Relaxed structures from a DFT study of As on Ge's site next to B on Ge's site in Ge (Fd-3m); at the measured lattice

They can include metastable forms, forms that only their symmetry keeps from distorting, and reference structures, such as a clean host or a free molecule. Many lattices were held, and may come from another functional. Learned potentials proposed many of the starting structures, and made any amorphous part.

A supercell with the defect (1 As, 1 B and 214 Ge atoms), relaxed in r2SCAN:
216
Lattice="-16.9712 0.0001 0 -0.0001 16.9732 0 0 0 -16.9735" pbc="T T T"
Ge -16.269 0.71 -16.263
Ge -10.609 0.705 -16.264
Ge -4.949 0.708 -16.265
Ge -2.124 3.549 -16.263
Ge -13.458 3.555 -16.262
Ge -7.757 3.558 -16.267
Ge -10.607 6.367 -16.265
Ge -4.886 6.429 -16.276
Ge -13.438 9.19 -16.263
Ge -7.766 9.191 -16.263
B -2.122 9.194 -16.266
Ge -10.605 12.018 -16.263
Ge -13.458 14.829 -16.262
Ge -7.76 14.83 -16.262
Ge -2.125 14.849 -16.263
Ge -16.332 6.414 -16.245
Ge -16.3 11.987 -16.249
Ge -4.901 11.954 -16.245
Ge -0.868 7.955 -15.027
Ge -3.36 10.447 -15.027
Ge -12.031 2.133 -14.856
Ge -6.36 2.128 -14.853
Ge -0.712 2.129 -14.854
Ge -14.885 4.985 -14.857
Ge -9.187 4.955 -14.853
Ge -3.535 4.969 -14.852
Ge -6.346 7.78 -14.852
Ge -9.186 10.604 -14.854
Ge -12.023 13.432 -14.853
Ge -6.33 13.402 -14.857
Ge -14.855 16.265 -14.853
Ge -9.182 16.256 -14.856
Ge -12.022 7.778 -14.85
Ge -14.862 10.585 -14.841
Ge -0.731 13.424 -14.841
Ge -3.538 16.266 -14.85
Ge -2.111 6.429 -13.501
Ge -16.332 9.173 -13.486
Ge -4.886 9.204 -13.501
Ge -2.142 11.954 -13.486
Ge -13.439 0.707 -13.439
Ge -7.777 0.706 -13.44
Ge -2.123 0.707 -13.439
Ge -16.271 3.544 -13.439
Ge -10.608 3.538 -13.44
Ge -4.946 3.543 -13.441
Ge -13.448 6.367 -13.439
Ge -7.772 6.369 -13.441
Ge -10.607 9.193 -13.439
Ge -13.447 12.022 -13.443
Ge -7.77 12.016 -13.439
Ge -16.265 14.84 -13.443
Ge -10.607 14.848 -13.439
Ge -4.949 14.839 -13.439
Ge -0.715 4.991 -12.063
Ge -14.885 7.785 -12.057
Ge -6.324 10.601 -12.063
Ge -3.53 13.402 -12.057
Ge -14.855 2.127 -12.027
Ge -9.192 2.123 -12.026
Ge -3.534 2.127 -12.027
Ge -12.025 4.955 -12.027
Ge -6.362 4.953 -12.025
Ge -9.187 7.781 -12.027
Ge -3.535 7.779 -12.041
Ge -12.028 10.605 -12.03
Ge -0.706 10.609 -12.035
Ge -14.852 13.435 -12.022
Ge -9.188 13.432 -12.027
Ge -12.02 16.267 -12.026
Ge -6.36 16.263 -12.027
Ge -0.71 16.259 -12.03
Ge -16.269 0.705 -10.612
Ge -10.608 0.707 -10.609
Ge -4.948 0.706 -10.61
Ge -13.439 3.537 -10.609
Ge -7.778 3.537 -10.609
Ge -2.12 3.558 -10.63
Ge -16.271 6.367 -10.617
Ge -10.608 6.367 -10.61
Ge -4.946 6.369 -10.615
Ge -13.458 9.19 -10.627
Ge -7.757 9.195 -10.63
Ge -2.124 9.191 -10.621
Ge -16.27 12.017 -10.611
Ge -10.609 12.018 -10.612
Ge -4.948 12.016 -10.617
Ge -7.778 14.849 -10.609
Ge -2.126 14.83 -10.627
Ge -13.437 14.85 -10.609
Ge -12.021 2.124 -9.196
Ge -6.361 2.123 -9.195
Ge -0.71 2.133 -9.205
Ge -14.855 4.955 -9.199
Ge -9.192 4.954 -9.195
Ge -3.534 4.955 -9.199
Ge -12.031 7.784 -9.205
Ge -6.36 7.781 -9.199
Ge -0.712 7.782 -9.201
Ge -14.853 10.607 -9.198
Ge -9.181 10.605 -9.205
Ge -3.533 10.604 -9.201
Ge -12.02 13.435 -9.195
Ge -6.36 13.432 -9.199
Ge -0.708 13.434 -9.198
Ge -14.852 16.268 -9.195
Ge -9.191 16.266 -9.196
Ge -3.532 16.256 -9.205
Ge -13.437 0.707 -7.779
Ge -7.778 0.707 -7.779
Ge -2.124 0.705 -7.777
Ge -16.269 3.541 -7.777
Ge -10.608 3.536 -7.779
Ge -4.948 3.538 -7.778
Ge -13.439 6.367 -7.78
Ge -7.777 6.367 -7.778
Ge -2.123 6.366 -7.779
Ge -16.269 9.191 -7.782
Ge -10.609 9.192 -7.778
Ge -4.949 9.193 -7.78
Ge -13.438 12.018 -7.78
Ge -7.774 12.018 -7.777
Ge -2.125 12.018 -7.782
Ge -16.269 14.849 -7.78
Ge -10.607 14.85 -7.779
Ge -4.949 14.848 -7.78
Ge -14.852 2.123 -6.366
Ge -9.191 2.124 -6.365
Ge -3.532 2.133 -6.355
Ge -12.02 4.953 -6.366
Ge -6.36 4.955 -6.361
Ge -0.71 4.958 -6.358
Ge -14.855 7.781 -6.364
Ge -9.182 7.784 -6.355
Ge -3.538 7.778 -6.364
Ge -12.033 10.607 -6.353
Ge -6.357 10.605 -6.358
Ge -0.712 10.604 -6.367
Ge -14.849 13.438 -6.367
Ge -9.191 13.435 -6.366
Ge -3.535 13.432 -6.364
Ge -12.02 16.267 -6.366
Ge -6.362 16.267 -6.366
Ge -0.709 16.255 -6.353
Ge -16.269 12.018 -4.954
Ge -16.269 0.708 -4.948
Ge -10.607 0.707 -4.949
Ge -4.949 0.708 -4.947
Ge -13.437 3.537 -4.949
Ge -7.778 3.537 -4.947
Ge -2.126 3.555 -4.928
Ge -16.265 6.371 -4.939
Ge -10.607 6.366 -4.947
Ge -4.949 6.367 -4.938
Ge -13.458 9.189 -4.928
Ge -7.76 9.19 -4.929
Ge -2.125 9.191 -4.948
Ge -10.607 12.018 -4.948
Ge -4.944 12.022 -4.939
Ge -2.126 14.829 -4.928
Ge -13.437 14.851 -4.95
Ge -7.778 14.85 -4.949
Ge -12.02 2.123 -3.534
Ge -6.36 2.127 -3.531
Ge -0.708 2.126 -3.533
Ge -14.852 4.95 -3.534
Ge -9.188 4.955 -3.531
Ge -3.53 4.985 -3.501
Ge -12.022 7.781 -3.53
Ge -6.33 7.785 -3.501
Ge -0.731 7.769 -3.523
Ge -14.88 10.619 -3.506
Ge -9.188 10.607 -3.533
Ge -3.546 10.585 -3.523
Ge -12.02 13.438 -3.537
Ge -6.366 13.435 -3.534
Ge -0.697 13.407 -3.506
Ge -14.849 16.268 -3.537
Ge -9.191 16.268 -3.534
Ge -3.534 16.265 -3.531
Ge -13.438 0.708 -2.117
Ge -7.774 0.705 -2.117
Ge -2.124 0.71 -2.117
Ge -16.27 3.539 -2.116
Ge -10.609 3.54 -2.117
Ge -4.948 3.545 -2.115
Ge -13.447 6.371 -2.121
Ge -7.77 6.367 -2.115
Ge -2.142 6.414 -2.053
Ge -16.3 9.177 -2.086
Ge -10.605 9.191 -2.117
Ge -4.901 9.173 -2.053
Ge -13.432 12.018 -2.117
Ge -7.776 12.017 -2.116
Ge -2.139 11.987 -2.086
Ge -10.607 14.849 -2.116
Ge -4.944 14.84 -2.121
Ge -16.269 14.855 -2.117
Ge -14.853 2.126 -0.706
Ge -9.181 2.133 -0.704
Ge -3.533 2.129 -0.703
Ge -12.028 4.958 -0.704
Ge -6.323 4.991 -0.699
Ge -0.706 4.962 -0.708
Ge -14.862 7.769 -0.684
Ge -9.186 7.782 -0.703
Ge -12.019 10.604 -0.703
Ge -6.352 10.609 -0.708
Ge -14.88 13.408 -0.718
Ge -9.189 13.434 -0.706
Ge -3.546 13.424 -0.684
Ge -12.033 16.255 -0.706
Ge -6.357 16.259 -0.704
Ge -0.712 16.268 -0.703
Ge -3.361 7.955 -0.546
As -0.864 10.451 -0.55

A supercell with the defect (1 B and 215 Ge atoms, charge -1), relaxed in r2SCAN:
216
Lattice="-16.9712 0.0001 0 -0.0001 16.9732 0 0 0 -16.9735" pbc="T T T"
Ge -1.943 9.372 -16.445
Ge -16.441 11.846 -16.437
Ge -16.27 0.699 -16.27
Ge -10.619 0.696 -16.269
Ge -4.946 0.702 -16.267
Ge -13.442 3.539 -16.267
Ge -7.768 3.547 -16.271
Ge -2.118 3.543 -16.27
Ge -16.264 6.383 -16.264
Ge -10.612 6.369 -16.267
Ge -4.912 6.403 -16.277
Ge -13.456 9.192 -16.264
Ge -7.772 9.198 -16.27
Ge -10.616 12.017 -16.27
Ge -4.932 12.023 -16.264
Ge -13.474 14.814 -16.275
Ge -7.776 14.846 -16.267
Ge -2.124 14.831 -16.264
Ge -12.024 2.121 -14.856
Ge -6.359 2.124 -14.857
Ge -0.707 2.122 -14.857
Ge -14.855 4.959 -14.858
Ge -9.19 4.956 -14.857
Ge -3.529 4.964 -14.859
Ge -12.028 7.785 -14.858
Ge -6.351 7.786 -14.858
Ge -0.721 7.844 -14.917
Ge -14.912 10.623 -14.915
Ge -9.192 10.609 -14.857
Ge -3.471 10.595 -14.917
Ge -12.033 13.432 -14.857
Ge -6.356 13.432 -14.858
Ge -0.692 13.375 -14.915
Ge -14.855 16.255 -14.857
Ge -9.193 16.263 -14.856
Ge -3.53 16.26 -14.858
Ge -2.111 6.403 -13.475
Ge -16.264 9.191 -13.456
Ge -4.912 9.205 -13.475
Ge -13.474 12.012 -13.474
Ge -2.124 12.023 -13.456
Ge -16.275 14.813 -13.474
Ge -13.443 0.701 -13.442
Ge -7.779 0.706 -13.44
Ge -2.121 0.702 -13.442
Ge -16.266 3.539 -13.442
Ge -10.608 3.536 -13.44
Ge -4.944 3.542 -13.444
Ge -13.439 6.366 -13.438
Ge -7.773 6.371 -13.444
Ge -10.612 9.195 -13.442
Ge -7.775 12.021 -13.442
Ge -10.614 14.844 -13.442
Ge -4.949 14.849 -13.439
Ge -14.854 2.121 -12.027
Ge -9.192 2.122 -12.025
Ge -3.531 2.124 -12.028
Ge -12.022 4.953 -12.025
Ge -6.36 4.954 -12.027
Ge -0.708 4.973 -12.045
Ge -14.855 7.786 -12.031
Ge -9.19 7.785 -12.028
Ge -3.529 7.786 -12.036
Ge -12.042 10.611 -12.044
Ge -6.342 10.608 -12.045
Ge -0.707 10.609 -12.041
Ge -14.855 13.432 -12.036
Ge -9.193 13.433 -12.027
Ge -3.53 13.432 -12.031
Ge -0.704 16.245 -12.044
Ge -12.024 16.264 -12.026
Ge -6.362 16.265 -12.025
Ge -16.269 0.695 -10.618
Ge -10.61 0.705 -10.609
Ge -4.947 0.706 -10.608
Ge -13.44 3.536 -10.608
Ge -7.777 3.537 -10.61
Ge -2.117 3.547 -10.619
Ge -16.266 6.37 -10.612
Ge -10.608 6.368 -10.608
Ge -4.944 6.371 -10.614
Ge -13.442 9.194 -10.611
Ge -7.768 9.198 -10.619
Ge -2.118 9.198 -10.615
Ge -16.27 12.017 -10.615
Ge -10.619 12.018 -10.618
Ge -4.946 12.021 -10.612
Ge -13.443 14.844 -10.613
Ge -7.779 14.847 -10.608
Ge -2.121 14.846 -10.611
Ge -12.023 2.122 -9.194
Ge -6.362 2.122 -9.195
Ge -0.707 2.122 -9.194
Ge -14.854 4.955 -9.193
Ge -9.192 4.953 -9.195
Ge -3.531 4.955 -9.196
Ge -12.025 7.784 -9.193
Ge -6.359 7.785 -9.196
Ge -0.707 7.785 -9.195
Ge -14.855 10.609 -9.194
Ge -9.192 10.609 -9.195
Ge -3.53 10.609 -9.195
Ge -12.026 13.433 -9.194
Ge -6.36 13.433 -9.193
Ge -0.707 13.432 -9.194
Ge -14.854 16.262 -9.194
Ge -9.193 16.264 -9.194
Ge -3.531 16.263 -9.193
Ge -13.441 0.705 -7.777
Ge -7.778 0.705 -7.777
Ge -2.118 0.696 -7.768
Ge -16.269 3.546 -7.767
Ge -10.61 3.537 -7.777
Ge -4.947 3.536 -7.779
Ge -13.443 6.37 -7.773
Ge -7.779 6.368 -7.779
Ge -2.121 6.369 -7.774
Ge -16.27 9.197 -7.771
Ge -10.619 9.197 -7.768
Ge -4.946 9.195 -7.774
Ge -13.443 12.02 -7.773
Ge -7.769 12.018 -7.768
Ge -2.118 12.017 -7.771
Ge -16.267 14.844 -7.773
Ge -10.609 14.847 -7.777
Ge -4.945 14.844 -7.773
Ge -14.854 2.122 -6.361
Ge -9.193 2.122 -6.363
Ge -3.531 2.121 -6.362
Ge -12.024 4.953 -6.362
Ge -6.362 4.953 -6.364
Ge -14.855 7.785 -6.353
Ge -9.193 7.784 -6.362
Ge -3.53 7.785 -6.358
Ge -14.857 13.43 -6.356
Ge -9.192 13.433 -6.361
Ge -3.53 13.432 -6.353
Ge -12.024 16.263 -6.362
Ge -6.361 16.264 -6.362
Ge -0.704 4.972 -6.344
Ge -12.042 10.606 -6.344
Ge -6.343 10.611 -6.344
Ge -0.707 10.609 -6.347
Ge -0.71 16.245 -6.344
Ge -16.267 0.701 -4.943
Ge -10.609 0.705 -4.946
Ge -4.945 0.701 -4.944
Ge -13.443 3.54 -4.943
Ge -7.779 3.535 -4.946
Ge -2.121 3.539 -4.945
Ge -16.275 6.402 -4.912
Ge -10.614 6.37 -4.944
Ge -4.949 6.366 -4.948
Ge -13.474 9.202 -4.913
Ge -7.775 9.194 -4.945
Ge -2.124 9.191 -4.931
Ge -16.266 12.021 -4.928
Ge -10.614 12.02 -4.943
Ge -4.914 12.012 -4.912
Ge -13.441 14.847 -4.946
Ge -7.774 14.844 -4.943
Ge -2.113 14.814 -4.913
Ge -12.026 2.122 -3.532
Ge -6.36 2.121 -3.532
Ge -0.707 2.122 -3.531
Ge -14.855 4.964 -3.531
Ge -9.193 4.955 -3.532
Ge -3.53 4.958 -3.531
Ge -12.033 7.785 -3.531
Ge -6.356 7.785 -3.531
Ge -0.693 7.843 -3.474
Ge -14.912 10.59 -3.474
Ge -9.193 10.608 -3.532
Ge -3.472 10.623 -3.474
Ge -12.03 13.43 -3.529
Ge -6.352 13.432 -3.531
Ge -0.726 13.375 -3.474
Ge -14.857 16.257 -3.529
Ge -9.192 16.262 -3.532
Ge -3.53 16.254 -3.531
Ge -13.443 0.701 -2.119
Ge -7.769 0.695 -2.117
Ge -2.118 0.699 -2.116
Ge -16.27 3.542 -2.116
Ge -10.619 3.546 -2.117
Ge -4.946 3.539 -2.12
Ge -13.474 6.401 -2.111
Ge -7.775 6.369 -2.12
Ge -2.124 6.383 -2.122
Ge -10.616 9.197 -2.116
Ge -4.931 9.191 -2.122
Ge -13.458 12.021 -2.12
Ge -7.773 12.017 -2.116
Ge -16.266 14.829 -2.12
Ge -10.614 14.844 -2.119
Ge -4.914 14.813 -2.111
Ge -16.441 9.365 -1.945
Ge -1.95 11.846 -1.945
Ge -14.854 2.122 -0.707
Ge -9.192 2.122 -0.708
Ge -3.53 2.122 -0.708
Ge -12.042 4.972 -0.71
Ge -6.342 4.973 -0.706
Ge -0.707 4.968 -0.708
Ge -14.912 7.843 -0.722
Ge -9.192 7.785 -0.708
Ge -3.471 7.845 -0.694
Ge -12.039 10.609 -0.708
Ge -6.346 10.609 -0.708
B -0.702 10.613 -0.712
Ge -14.912 13.375 -0.689
Ge -9.193 13.433 -0.707
Ge -3.472 13.375 -0.722
Ge -12.042 16.245 -0.704
Ge -6.343 16.245 -0.71
Ge -0.707 16.248 -0.708
